Relaxed structures: Pa-3 MgSe2(100) on P4mm BaTiO3(100)

2 cells of MgSe2(100) on 5 of BaTiO3(100), with [01-1] along [02-1]; the film is strained by −0.9% and −2.4% in the plane and +1.2% along its normal. The learned potential PET-MAD placed the film on the substrate, for up to three pairs of terminations. DFT then relaxed up to 6 Å on each side of the interface, with the rest of the substrate held and the rest of the film rigid, and the same atoms of each slab alone.

The interface (25 Ba, 24 Mg, 75 O, 48 Se and 25 Ti atoms), relaxed in r2SCAN+rVV10:
197
Lattice="-7.9523 4.0379 0 -3.9762 -8.0758 0 0 0 51.2" pbc="T T F"
Ba -3.967 -8.055 6.614
O -5.971 -6.108 6.568
Ba -7.943 -4.018 6.614
Ba -3.967 -4.018 6.614
O -9.947 -2.07 6.568
O -5.971 -2.07 6.568
O -1.995 -2.07 6.568
Ba -7.943 0.02 6.614
Ba -3.966 0.02 6.614
O -5.971 1.968 6.568
O -3.985 -6.096 8.479
Ti -5.949 -6.001 8.461
O -9.943 -4.107 8.471
O -5.966 -4.107 8.471
O -7.961 -2.058 8.479
O -3.985 -2.058 8.479
Ti -9.925 -1.964 8.461
Ti -5.949 -1.964 8.461
Ti -1.972 -1.964 8.461
O -9.943 -0.069 8.471
O -5.966 -0.069 8.471
O -1.99 -0.069 8.471
O -7.961 1.98 8.479
O -3.985 1.98 8.479
Ti -5.949 2.074 8.461
Ba -3.973 -8.062 10.519
O -5.966 -6.103 10.508
Ba -7.949 -4.024 10.519
Ba -3.973 -4.024 10.519
O -9.943 -2.065 10.508
O -5.966 -2.065 10.508
O -1.99 -2.065 10.508
Ba -7.949 0.014 10.519
Ba -3.973 0.014 10.519
O -5.966 1.973 10.508
O -3.976 -6.101 12.479
Ti -5.964 -5.989 12.479
O -9.94 -4.123 12.479
O -5.964 -4.123 12.479
O -7.952 -2.064 12.479
O -3.976 -2.063 12.479
Ti -9.94 -1.951 12.479
Ti -5.964 -1.951 12.479
Ti -1.988 -1.951 12.479
O -9.94 -0.085 12.479
O -5.964 -0.085 12.479
O -1.988 -0.085 12.479
O -7.952 1.974 12.479
O -3.976 1.974 12.479
Ti -5.964 2.087 12.479
Ba -3.976 -8.063 14.467
O -5.964 -6.101 14.467
Ba -7.952 -4.025 14.467
Ba -3.976 -4.025 14.467
O -9.94 -2.064 14.467
O -5.964 -2.063 14.467
O -1.988 -2.063 14.467
Ba -7.952 0.013 14.467
Ba -3.976 0.013 14.467
O -5.964 1.974 14.467
O -3.976 -6.101 16.455
Ti -5.964 -5.989 16.455
O -9.94 -4.123 16.455
O -5.964 -4.123 16.455
O -7.952 -2.064 16.455
O -3.976 -2.063 16.455
Ti -9.94 -1.951 16.455
Ti -5.964 -1.951 16.455
Ti -1.988 -1.951 16.455
O -9.94 -0.085 16.455
O -5.964 -0.085 16.455
O -1.988 -0.085 16.455
O -7.952 1.974 16.455
O -3.976 1.974 16.455
Ti -5.964 2.087 16.455
Ba -3.976 -8.063 18.443
O -5.964 -6.101 18.443
Ba -7.952 -4.025 18.443
Ba -3.976 -4.025 18.443
O -9.94 -2.064 18.443
O -5.964 -2.063 18.443
O -1.988 -2.063 18.443
Ba -7.952 0.013 18.443
Ba -3.976 0.013 18.443
O -5.964 1.974 18.443
Ti -5.93 -5.958 20.447
O -9.976 -4.123 20.438
O -5.974 -4.125 20.423
O -8.021 -2.076 20.425
Ti -9.907 -1.957 20.401
Ti -5.889 -1.936 20.445
Ti -1.916 -1.945 20.433
O -9.962 -0.105 20.442
O -5.967 -0.089 20.413
O -1.993 -0.107 20.437
O -7.984 1.952 20.437
O -4.001 1.985 20.39
Ti -5.9 2.094 20.389
O -4.004 -6.11 20.451
O -4.005 -2.069 20.451
O -5.898 1.935 22.328
O -6.032 -6.078 22.417
Ba -3.949 -4.05 22.437
Ba -7.982 -3.967 22.447
O -6.043 -2.053 22.389
Ba -7.929 -0.067 22.425
Ba -4.02 -8.043 22.505
O -9.939 -2.063 22.533
O -1.968 -2.046 22.461
Ba -3.878 0.011 22.477
O -9.985 -4.244 24.243
O -5.96 -0.082 24.245
O -7.879 1.887 24.19
Ti -5.915 2.05 24.166
O -6.027 -3.931 24.303
O -3.981 -2.087 24.26
O -4.226 -6.103 24.406
Ti -6.041 -5.702 24.419
Ti -1.793 -2.217 24.396
Ti -5.697 -1.882 24.364
O -3.973 1.938 24.388
O -2.125 -4.185 24.489
Ti -10.038 -2.009 24.456
O -8.329 -2.214 25.041
O -1.986 -0.635 25.18
Se -11.338 -3.162 26.739
Se -6.277 -4.943 26.946
Se -8.242 1.118 26.865
Mg -7.933 -2.699 26.958
Se -5.656 -1.308 26.97
Mg -1.716 -0.649 27.155
Mg -3.733 -4.821 27.806
Mg -5.765 1.252 27.86
Se -3.799 -2.218 28.12
Se -9.74 -4.174 28.184
Se -3.119 1.342 28.242
Se -9.065 -0.596 28.276
Se -0.887 -1.201 30.013
Se -6.833 -3.253 30.088
Se -4.119 -5.731 30.215
Se -6.112 0.317 30.236
Mg -6.692 -5.826 30.847
Mg -10.647 -3.853 30.826
Mg -4.677 -1.868 30.818
Mg -8.689 0.237 30.834
Se -8.511 -2.393 31.525
Se -2.55 -0.374 31.5
Se -3.27 -3.98 31.562
Se -5.264 2.089 31.556
Se -6.253 -4.99 33.393
Se -11.502 -3.394 33.398
Se -5.537 -1.375 33.398
Se -8.241 1.067 33.393
Mg -3.689 -4.836 34.098
Mg -7.666 -2.818 34.099
Mg -1.702 -0.799 34.099
Mg -5.677 1.221 34.098
Se -9.794 -4.26 34.797
Se -3.83 -2.242 34.797
Se -9.079 -0.647 34.803
Se -3.115 1.372 34.803
Se -4.108 -5.693 36.655
Se -6.812 -3.25 36.659
Se -0.848 -1.231 36.659
Se -6.096 0.364 36.655
Mg -6.672 -5.846 37.359
Mg -10.647 -3.826 37.358
Mg -4.682 -1.807 37.358
Mg -8.66 0.211 37.359
Se -3.269 -3.978 38.064
Se -8.518 -2.384 38.059
Se -2.554 -0.365 38.059
Se -5.258 2.079 38.064
Se -6.253 -4.99 39.915
Se -11.502 -3.394 39.919
Se -5.537 -1.375 39.919
Se -8.241 1.067 39.915
Mg -3.718 -4.867 40.662
Mg -7.629 -2.823 40.658
Mg -1.665 -0.804 40.658
Mg -5.706 1.19 40.662
Se -9.765 -4.28 41.261
Se -3.801 -2.261 41.261
Se -9.095 -0.676 41.272
Se -3.131 1.343 41.272
Se -4.138 -5.636 43.292
Se -6.838 -3.194 43.287
Se -0.874 -1.175 43.287
Se -6.126 0.421 43.292
Mg -6.797 -5.868 43.717
Mg -10.542 -3.779 43.707
Mg -4.578 -1.76 43.707
Mg -8.785 0.189 43.717
Se -3.306 -3.881 44.68
Se -8.561 -2.285 44.663
Se -2.597 -0.266 44.663
Se -5.294 2.176 44.68

The strained slab of Pa-3 MgSe2(100) alone (24 Mg and 48 Se atoms), relaxed in r2SCAN+rVV10:
72
Lattice="-7.9523 4.0379 0 -3.9762 -8.0758 0 0 0 32" pbc="T T F"
Se -6.284 -4.862 7.061
Se -11.541 -3.27 7.08
Se -5.577 -1.25 7.083
Se -8.271 1.194 7.062
Mg -3.814 -4.833 8.021
Mg -7.558 -2.744 8.033
Mg -1.592 -0.725 8.033
Mg -5.8 1.224 8.022
Se -3.849 -2.161 8.45
Se -9.108 -0.564 8.446
Se -3.142 1.454 8.446
Se -9.814 -4.179 8.452
Se -4.114 -5.697 10.47
Se -6.787 -3.249 10.481
Se -0.822 -1.229 10.481
Se -6.102 0.36 10.47
Mg -6.695 -5.859 11.07
Mg -10.605 -3.815 11.076
Mg -4.64 -1.796 11.074
Mg -8.683 0.199 11.069
Se -3.262 -3.958 11.839
Se -8.519 -2.362 11.833
Se -2.555 -0.344 11.834
Se -5.25 2.099 11.839
Se -6.247 -4.985 13.652
Se -11.495 -3.389 13.657
Se -5.531 -1.371 13.657
Se -8.235 1.071 13.652
Mg -3.683 -4.832 14.357
Mg -7.66 -2.813 14.358
Mg -1.696 -0.794 14.358
Mg -5.671 1.225 14.357
Se -9.788 -4.256 15.056
Se -3.824 -2.237 15.056
Se -9.073 -0.643 15.062
Se -3.108 1.376 15.062
Se -4.102 -5.689 16.914
Se -6.806 -3.246 16.918
Se -0.842 -1.227 16.918
Se -6.09 0.368 16.914
Mg -6.666 -5.842 17.618
Mg -10.64 -3.822 17.617
Mg -4.676 -1.803 17.617
Mg -8.654 0.215 17.618
Se -3.263 -3.974 18.323
Se -8.512 -2.38 18.318
Se -2.548 -0.361 18.318
Se -5.251 2.083 18.323
Se -6.247 -4.985 20.174
Se -11.495 -3.389 20.178
Se -5.531 -1.371 20.178
Se -8.235 1.071 20.174
Mg -3.712 -4.863 20.921
Mg -7.623 -2.819 20.917
Mg -1.659 -0.8 20.917
Mg -5.7 1.194 20.921
Se -9.759 -4.276 21.52
Se -3.795 -2.257 21.52
Se -9.089 -0.672 21.531
Se -3.125 1.347 21.531
Se -6.832 -3.19 23.546
Se -0.867 -1.171 23.546
Se -4.131 -5.632 23.551
Se -6.12 0.425 23.551
Mg -6.791 -5.864 23.976
Mg -10.536 -3.775 23.965
Mg -4.572 -1.756 23.965
Mg -8.779 0.193 23.976
Se -3.3 -3.877 24.939
Se -8.555 -2.28 24.922
Se -2.591 -0.261 24.922
Se -5.288 2.18 24.939

The interface (25 Ba, 24 Mg, 75 O, 48 Se and 25 Ti atoms), relaxed in r2SCAN+rVV10:
197
Lattice="-7.9523 4.0379 0 -3.9762 -8.0758 0 0 0 51.84" pbc="T T F"
O -3.88 -6.147 6.501
O -9.894 -4.188 6.523
O -5.917 -4.189 6.523
O -7.856 -2.109 6.501
O -3.88 -2.109 6.501
O -9.893 -0.151 6.523
O -5.917 -0.151 6.523
O -1.941 -0.151 6.523
O -7.856 1.929 6.501
O -3.88 1.929 6.501
Ti -6.04 -5.98 6.633
Ti -10.016 -1.942 6.633
Ti -6.04 -1.942 6.633
Ti -2.064 -1.942 6.633
Ti -6.04 2.096 6.633
Ba -7.971 -4.029 8.434
Ba -3.995 -4.029 8.434
Ba -7.971 0.009 8.434
Ba -3.995 0.009 8.434
Ba -0.019 0.009 8.434
O -5.942 -6.109 8.513
O -9.918 -2.072 8.513
O -5.942 -2.072 8.513
O -1.966 -2.072 8.513
O -5.942 1.966 8.513
O -3.928 -6.114 10.501
Ti -6.033 -5.975 10.518
O -9.921 -4.141 10.503
O -5.945 -4.141 10.503
O -7.904 -2.076 10.501
O -3.928 -2.076 10.501
Ti -10.009 -1.937 10.518
Ti -6.033 -1.937 10.518
Ti -2.057 -1.937 10.518
O -9.921 -0.103 10.503
O -5.945 -0.103 10.503
O -1.969 -0.103 10.503
O -7.904 1.962 10.501
O -3.928 1.962 10.501
Ti -6.033 2.101 10.518
Ba -3.976 -8.063 12.487
O -5.964 -6.101 12.487
Ba -7.952 -4.025 12.487
Ba -3.976 -4.025 12.487
O -9.94 -2.064 12.487
O -5.964 -2.063 12.487
O -1.988 -2.063 12.487
Ba -7.952 0.013 12.487
Ba -3.976 0.013 12.487
O -5.964 1.974 12.487
O -3.976 -6.101 14.475
Ti -5.964 -5.989 14.475
O -9.94 -4.123 14.475
O -5.964 -4.123 14.475
O -7.952 -2.064 14.475
O -3.976 -2.063 14.475
Ti -9.94 -1.951 14.475
Ti -5.964 -1.951 14.475
Ti -1.988 -1.951 14.475
O -9.94 -0.085 14.475
O -5.964 -0.085 14.475
O -1.988 -0.085 14.475
O -7.952 1.974 14.475
O -3.976 1.974 14.475
Ti -5.964 2.087 14.475
Ba -3.976 -8.063 16.463
O -5.964 -6.101 16.463
Ba -7.952 -4.025 16.463
Ba -3.976 -4.025 16.463
O -9.94 -2.064 16.463
O -5.964 -2.063 16.463
O -1.988 -2.063 16.463
Ba -7.952 0.013 16.463
Ba -3.976 0.013 16.463
O -5.964 1.974 16.463
O -3.976 -6.101 18.451
Ti -5.964 -5.989 18.451
O -9.94 -4.123 18.451
O -5.964 -4.123 18.451
O -7.952 -2.064 18.451
O -3.976 -2.063 18.451
Ti -9.94 -1.951 18.451
Ti -5.964 -1.951 18.451
Ti -1.988 -1.951 18.451
O -9.94 -0.085 18.451
O -5.964 -0.085 18.451
O -1.988 -0.085 18.451
O -7.952 1.974 18.451
O -3.976 1.974 18.451
Ti -5.964 2.087 18.451
Ba -3.976 -8.069 20.418
O -5.964 -6.105 20.425
Ba -7.95 -4.029 20.417
Ba -3.974 -4.03 20.418
O -9.941 -2.066 20.423
O -5.962 -2.067 20.412
O -1.988 -2.064 20.424
Ba -7.951 0.007 20.417
Ba -3.976 0.011 20.417
O -5.964 1.972 20.413
O -9.936 -4.109 22.444
O -5.966 -4.111 22.446
O -3.969 -2.061 22.434
O -5.959 -0.068 22.443
O -7.962 1.976 22.437
O -3.977 -6.103 22.451
Ti -5.959 -6.003 22.476
O -7.95 -2.058 22.451
Ti -9.939 -1.98 22.474
Ti -5.947 -1.964 22.472
Ti -1.99 -1.968 22.474
O -9.942 -0.08 22.461
O -1.991 -0.07 22.47
O -3.976 1.972 22.457
Ti -5.967 2.068 22.473
Ba -7.941 -4.014 24.323
Ba -3.972 -4.031 24.336
O -5.927 -2.063 24.343
Ba -7.959 -0.006 24.318
Ba -3.981 0.043 24.345
Ba -0.002 0 24.341
O -5.997 1.959 24.347
O -5.96 -6.086 24.38
O -9.936 -2.095 24.371
O -1.99 -2.08 24.375
Se -2.319 -3.63 27.388
Se -8.288 -5.664 27.497
Se -7.617 -2.046 27.466
Se -1.601 0.003 27.492
Mg -5.812 -5.614 28.404
Mg -9.578 -3.518 28.438
Mg -3.571 -1.524 28.421
Mg -7.823 0.431 28.442
Se -3.151 -5.379 28.824
Se -5.84 -2.959 28.778
Se -5.153 0.62 28.828
Se -7.836 3.083 28.848
Se -6.109 -6.507 30.856
Se -8.787 -4.064 30.87
Se -2.814 -2.039 30.873
Se -8.107 -0.459 30.869
Mg -2.732 -4.649 31.483
Mg -6.636 -2.616 31.467
Mg -0.674 -0.586 31.497
Mg -4.712 1.4 31.483
Se -5.264 -4.767 32.236
Se -10.512 -3.171 32.233
Se -4.556 -1.159 32.225
Se -7.245 1.289 32.239
Se -8.242 -5.797 34.076
Se -2.277 -3.778 34.076
Se -7.526 -2.182 34.081
Se -1.562 -0.163 34.081
Mg -5.678 -5.643 34.781
Mg -9.655 -3.624 34.781
Mg -3.691 -1.605 34.781
Mg -7.666 0.414 34.781
Se -3.115 -5.492 35.486
Se -5.819 -3.048 35.479
Se -5.103 0.565 35.486
Se -7.807 3.008 35.479
Se -6.097 -6.5 37.337
Se -8.801 -4.057 37.342
Se -2.837 -2.038 37.342
Se -8.085 -0.443 37.337
Mg -2.696 -4.634 38.041
Mg -6.671 -2.614 38.041
Mg -0.707 -0.595 38.041
Mg -4.684 1.423 38.041
Se -5.258 -4.785 38.746
Se -10.507 -3.191 38.741
Se -4.543 -1.172 38.741
Se -7.246 1.272 38.746
Se -8.242 -5.797 40.597
Se -2.277 -3.778 40.597
Se -7.526 -2.182 40.602
Se -1.562 -0.163 40.602
Mg -5.707 -5.674 41.344
Mg -9.618 -3.63 41.341
Mg -3.654 -1.611 41.341
Mg -7.695 0.383 41.344
Se -5.79 -3.068 41.943
Se -7.778 2.989 41.943
Se -3.132 -5.521 41.954
Se -5.12 0.536 41.954
Se -6.127 -6.443 43.974
Se -8.826 -4.001 43.969
Se -2.862 -1.982 43.969
Se -8.115 -0.386 43.974
Mg -2.821 -4.656 44.399
Mg -6.567 -2.567 44.389
Mg -0.603 -0.548 44.389
Mg -4.81 1.401 44.399
Se -10.55 -3.092 45.346
Se -4.586 -1.073 45.346
Se -5.295 -4.688 45.362
Se -7.283 1.369 45.362
